Relaxed point defects in GePN3 (P21)

Each is one defect in a periodic cell, named by the atoms that it adds and removes. Nearby atoms may have rearranged, and its site needn't be the most stable one. Unless it was free, the lattice is the bulk crystal's, which may come from another functional.

Ge in place of one P atom (Ge17N48P15, charge -3), loosely relaxed in r2SCAN:
80
Lattice="10.7127 0 0.0242 -5.3262 0 9.3591 -2.6631 -9.5227 4.6795" pbc="T T T"
Ge 0.41 -0.052 0.871
Ge 4.805 -0.356 1.531
N 2.58 -2.051 2.113
N 8.136 -1.947 2.122
N 0.036 -4.248 2.496
N 5.334 -4.236 2.541
Ge 7.603 -2.33 3.745
Ge 2.256 -7.229 3.781
Ge 7.583 -7.128 3.813
Ge 2.219 -2.382 3.775
P 0.519 -4.723 3.895
P 5.832 -4.685 3.94
N 0.651 -6.308 4.188
N 5.925 -6.298 4.288
N 1.99 -4.114 4.307
N 7.32 -4.081 4.285
N 0.596 -1.574 4.334
N 5.946 -1.528 4.301
N 4.923 -8.674 5.041
N -0.545 -3.973 4.992
N 4.799 -3.934 5.029
N 3.424 -1.729 5.036
N -0.591 -8.911 5.103
N 3.425 -6.525 5.05
N -1.929 -1.764 5.066
N -2.081 -6.51 5.157
P 4.916 -7.141 5.399
P -0.436 -2.357 5.407
P 4.915 -2.309 5.389
Ge -0.377 -7.116 5.501
Ge -2.22 -4.748 5.545
Ge 3.167 -4.792 5.585
Ge -2.128 -0.016 5.668
N 5.414 -6.604 6.799
N 0.042 -1.965 6.823
N 5.396 -1.926 6.807
N 0.346 -6.563 7.011
N -2.709 -9.124 7.205
N -2.64 -4.271 7.188
N 2.705 -4.292 7.212
N 3.177 -8.789 7.28
Ge 4.906 -7.184 8.384
Ge 4.858 -2.377 8.427
Ge -0.361 -7.11 8.509
Ge -0.402 -2.368 8.488
P -2.178 -9.472 8.613
P -2.174 -4.722 8.59
P 3.161 -4.709 8.635
P 3.284 -9.379 8.705
N -0.666 -8.904 8.94
N -2.125 -1.66 8.942
N -2.072 -6.35 8.975
N 3.279 -6.324 9.033
N -0.685 -4.154 8.964
N 4.665 -4.146 8.951
N 3.235 -1.554 8.963
N 4.752 -8.861 9.153
N -3.173 -8.729 9.735
N -4.602 -6.531 9.709
N -3.233 -4.005 9.669
N 2.148 -3.947 9.719
N -4.671 -1.821 9.714
N 2.163 -8.688 9.775
N 0.701 -1.775 9.817
N 0.746 -6.519 9.905
P -3.168 -2.389 10.038
P -3.1 -7.088 10.081
P 2.194 -2.263 10.083
P 2.275 -7.057 10.163
Ge -4.876 -4.784 10.231
Ge 0.506 -9.502 10.275
Ge 0.505 -4.716 10.281
N -2.595 -6.727 11.494
N 2.818 -6.659 11.556
N -5.408 -9.114 11.924
N -0.019 -9.055 11.878
P -4.892 -9.516 13.334
P 0.475 -9.414 13.318
N 2.059 -8.944 13.546
N -3.426 -8.936 13.718

Ge in place of one P atom (Ge17N48P15, charge -2, atomic moments summing to 0.7 μB), loosely relaxed in r2SCAN:
80
Lattice="10.7127 0 0.0242 -5.3262 0 9.3591 -2.6631 -9.5227 4.6795" pbc="T T T"
Ge 0.421 -0.039 0.869
Ge 4.987 -0.386 1.277
N 2.732 -1.965 2.095
N 8.066 -1.918 2.142
N 0.04 -4.213 2.503
N 5.337 -4.231 2.563
Ge 2.252 -2.366 3.748
Ge 2.267 -7.205 3.786
Ge 7.575 -7.124 3.827
Ge 7.586 -2.354 3.767
P 0.526 -4.71 3.895
P 5.825 -4.692 3.965
N 0.658 -6.301 4.178
N 5.911 -6.307 4.309
N 2.005 -4.103 4.289
N 7.319 -4.098 4.306
N 0.604 -1.575 4.291
N 5.944 -1.544 4.338
N -0.539 -3.972 4.994
N -1.923 -1.76 5.047
N -0.579 -8.911 5.067
N 4.886 -8.687 5.066
N 3.409 -6.526 5.08
N 4.797 -3.941 5.058
N 3.423 -1.73 5.054
N -2.077 -6.514 5.164
P 4.902 -7.144 5.422
P -0.424 -2.352 5.374
P 4.909 -2.317 5.423
Ge -0.371 -7.114 5.494
Ge -2.211 -4.755 5.563
Ge 3.155 -4.781 5.598
Ge -2.158 -0.005 5.594
N 5.385 -6.623 6.825
N 0.076 -1.954 6.786
N 5.391 -1.925 6.839
N 0.343 -6.559 7.007
N -2.682 -9.09 7.195
N -2.628 -4.26 7.206
N 2.694 -4.283 7.226
N 2.938 -8.902 7.276
Ge 4.929 -7.132 8.441
Ge -0.415 -2.416 8.412
Ge -0.355 -7.111 8.507
Ge 4.869 -2.379 8.46
P -2.17 -9.464 8.602
P -2.171 -4.727 8.606
P 3.154 -4.705 8.644
P 3.217 -9.416 8.707
N -2.112 -1.656 8.909
N -0.667 -8.899 8.958
N -2.073 -6.351 8.982
N 3.272 -6.326 9.042
N -0.676 -4.166 8.973
N 4.663 -4.149 8.969
N 3.239 -1.557 8.993
N 4.709 -8.867 9.051
N -3.192 -8.726 9.71
N -3.214 -3.994 9.7
N 2.137 -3.939 9.733
N 2.159 -8.696 9.801
N -4.596 -6.525 9.754
N -4.648 -1.823 9.755
N 0.69 -1.783 9.765
N 0.746 -6.523 9.909
P -3.128 -2.368 10.043
P -3.085 -7.096 10.092
P 2.202 -2.275 10.093
P 2.272 -7.062 10.18
Ge -4.867 -4.764 10.249
Ge 0.49 -9.505 10.301
Ge 0.501 -4.731 10.306
N -2.555 -6.755 11.5
N 2.813 -6.655 11.571
N -5.4 -9.099 11.868
N -0.037 -9.063 11.904
P -4.914 -9.516 13.276
P 0.464 -9.415 13.34
N 2.042 -8.938 13.571
N -3.428 -8.949 13.673

Ge in place of one P atom (Ge41N120P39, charge -1), loosely relaxed in r2SCAN:
200
Lattice="5.3262 -9.5227 -9.3591 5.3865 -9.5227 9.3832 -10.6825 -4.7614 9.347" pbc="T T T"
N 7.307 -13.672 -5.068
N 1.959 -8.903 -5.087
N 5.921 -11.106 -5.036
N 4.778 -13.484 -4.303
N 3.388 -11.284 -4.283
N 4.78 -8.719 -4.308
N 3.386 -6.525 -4.285
P -0.447 -11.856 -3.962
P 4.893 -11.851 -3.94
Ge 3.132 -9.52 -3.768
N 0.11 -11.48 -2.57
N 0.038 -6.664 -2.552
N 5.384 -11.451 -2.526
N 2.632 -13.835 -2.141
N 2.644 -9.068 -2.138
Ge -0.455 -11.899 -0.952
Ge 4.893 -11.906 -0.899
Ge -0.446 -7.117 -0.92
P -2.189 -9.45 -0.783
P -2.246 -14.28 -0.723
P 3.123 -14.232 -0.727
P 3.133 -9.472 -0.725
N -2.05 -11.046 -0.507
N 9.993 -18.445 -0.381
N 3.236 -15.863 -0.359
N 8.559 -15.863 -0.377
N -0.742 -13.663 -0.4
N 4.628 -13.667 -0.383
N 3.244 -11.104 -0.36
N -0.697 -8.862 -0.406
N 4.643 -8.911 -0.384
N 3.256 -6.359 -0.358
N -0.717 -4.162 -0.404
N -3.246 -8.729 0.327
N 7.465 -18.245 0.389
N 0.708 -16.053 0.402
N 6.053 -16.052 0.427
N -3.239 -13.665 0.415
N 2.095 -13.483 0.368
N 7.449 -13.482 0.383
N 0.712 -11.284 0.386
N 6.066 -11.286 0.417
N 2.111 -8.727 0.375
N 0.728 -6.52 0.401
N 2.122 -3.99 0.378
N 0.703 -1.826 0.416
P 2.214 -16.61 0.746
P 7.568 -16.608 0.744
P 2.209 -11.851 0.737
P -3.132 -7.113 0.717
P 2.226 -7.1 0.743
Ge -3.059 -11.867 0.829
Ge -4.903 -14.333 0.895
Ge 0.436 -14.284 0.905
Ge 5.802 -14.286 0.93
Ge 0.443 -9.524 0.907
Ge 0.461 -4.764 0.917
N -2.617 -16.248 2.131
N 2.707 -11.453 2.15
N -2.637 -6.708 2.131
N -2.613 -1.936 2.137
N 2.717 -16.199 2.151
N 8.075 -16.196 2.15
N 2.729 -6.699 2.153
N -2.372 -11.27 2.334
N -5.39 -13.863 2.525
N -0.025 -13.844 2.544
N -5.333 -9.017 2.539
N 0.011 -9.041 2.544
N -0.03 -4.317 2.547
N 5.333 -18.574 2.554
N 5.327 -13.82 2.558
Ge -3.115 -16.67 3.761
Ge 2.236 -16.662 3.778
Ge 7.603 -16.662 3.78
Ge -3.057 -11.88 3.815
Ge 2.221 -11.901 3.78
Ge -3.117 -7.158 3.763
Ge 2.244 -7.152 3.783
Ge -3.112 -2.382 3.764
P -4.876 -14.231 3.935
P -4.868 -9.473 3.943
P -4.882 -4.715 3.939
P 0.478 -18.998 3.962
P 5.838 -18.987 3.958
P 0.467 -14.231 3.957
P 5.831 -14.23 3.964
P 0.471 -9.471 3.956
P 0.476 -4.715 3.955
N 5.943 -20.622 4.304
N 1.986 -18.429 4.281
N 0.586 -15.864 4.326
N 5.948 -15.861 4.321
N -3.379 -13.66 4.292
N 1.973 -13.663 4.298
N 7.335 -13.663 4.306
N -4.765 -11.102 4.31
N 0.568 -11.1 4.331
N 5.943 -11.099 4.337
N -3.375 -8.901 4.327
N 1.979 -8.91 4.303
N -4.766 -6.342 4.307
N 0.594 -6.344 4.327
N -3.378 -4.142 4.28
N -5.909 -8.725 5.04
N -5.911 -3.963 5.029
N 3.425 -20.805 5.109
N -0.546 -18.246 5.062
N 4.82 -18.237 5.06
N -1.943 -16.048 5.076
N 3.42 -16.042 5.08
N -0.556 -13.48 5.062
N 4.804 -13.484 5.064
N 3.41 -11.286 5.087
N -0.551 -8.722 5.061
N 4.807 -8.724 5.08
N -1.939 -6.522 5.071
N 3.419 -6.524 5.096
N -1.951 -11.303 5.226
P -0.44 -16.613 5.423
P 4.925 -16.605 5.427
P 4.913 -11.854 5.43
P -5.787 -11.849 5.402
P -5.79 -7.097 5.405
P -0.439 -7.091 5.422
P -0.428 -11.852 5.464
Ge -2.203 -19.047 5.596
Ge 3.165 -19.034 5.602
Ge -2.209 -14.288 5.598
Ge 3.151 -14.286 5.605
Ge -7.556 -9.526 5.58
Ge -2.199 -9.518 5.632
Ge 3.151 -9.527 5.615
Ge -2.204 -4.764 5.591
N 0.05 -16.203 6.833
N 5.409 -11.456 6.842
N -5.296 -11.449 6.818
N -5.287 -6.697 6.815
N 0.049 -6.685 6.836
N 0.049 -20.979 6.855
N 0.14 -11.475 6.86
N -2.7 -18.575 7.217
N 2.705 -18.484 7.204
N -2.692 -13.839 7.231
N 2.666 -13.834 7.234
N -8.042 -9.087 7.213
N 2.651 -9.078 7.239
N -8.058 -4.336 7.22
N -2.688 -9.038 7.253
Ge -5.775 -11.913 8.445
Ge -5.777 -7.168 8.439
Ge -0.432 -21.418 8.5
Ge -0.435 -16.665 8.46
Ge -0.415 -11.91 8.472
Ge 4.926 -11.924 8.468
Ge -0.439 -7.144 8.463
P -2.207 -18.99 8.628
P -2.193 -14.236 8.641
P 3.161 -14.241 8.644
P -7.541 -9.493 8.621
P 3.165 -9.476 8.645
P -2.19 -9.469 8.654
N -0.711 -18.414 8.979
N -2.086 -15.864 9.004
N 3.278 -15.864 9.01
N -0.688 -13.671 8.983
N -2.074 -11.104 9.008
N 3.274 -11.112 9.009
N -6.031 -8.931 8.956
N -0.684 -8.906 8.984
N -7.431 -6.4 8.96
N -3.215 -13.487 9.744
N 2.139 -13.487 9.745
N 0.75 -16.054 9.766
N -4.604 -11.295 9.766
N 0.75 -11.291 9.795
N -3.214 -8.726 9.759
N 0.619 -20.803 9.857
P -3.112 -16.615 10.101
P -3.099 -11.857 10.11
P 2.259 -11.858 10.115
P -8.454 -7.12 10.081
Ge 0.474 -19.05 10.283
Ge -4.871 -14.286 10.283
Ge 0.493 -14.297 10.287
Ge -4.868 -9.535 10.284
Ge 0.495 -9.523 10.292
N -2.611 -16.212 11.511
N -2.605 -11.452 11.521
N -5.352 -13.827 11.912
N 0.004 -13.837 11.912
N -5.361 -9.083 11.912
Ge -3.087 -16.663 13.142
Ge -3.082 -11.902 13.155
P -4.851 -14.227 13.323
N -3.345 -13.664 13.662
N -4.732 -11.102 13.701
N -1.908 -16.049 14.451
P -5.761 -11.853 14.801
Ge -2.171 -14.29 14.977
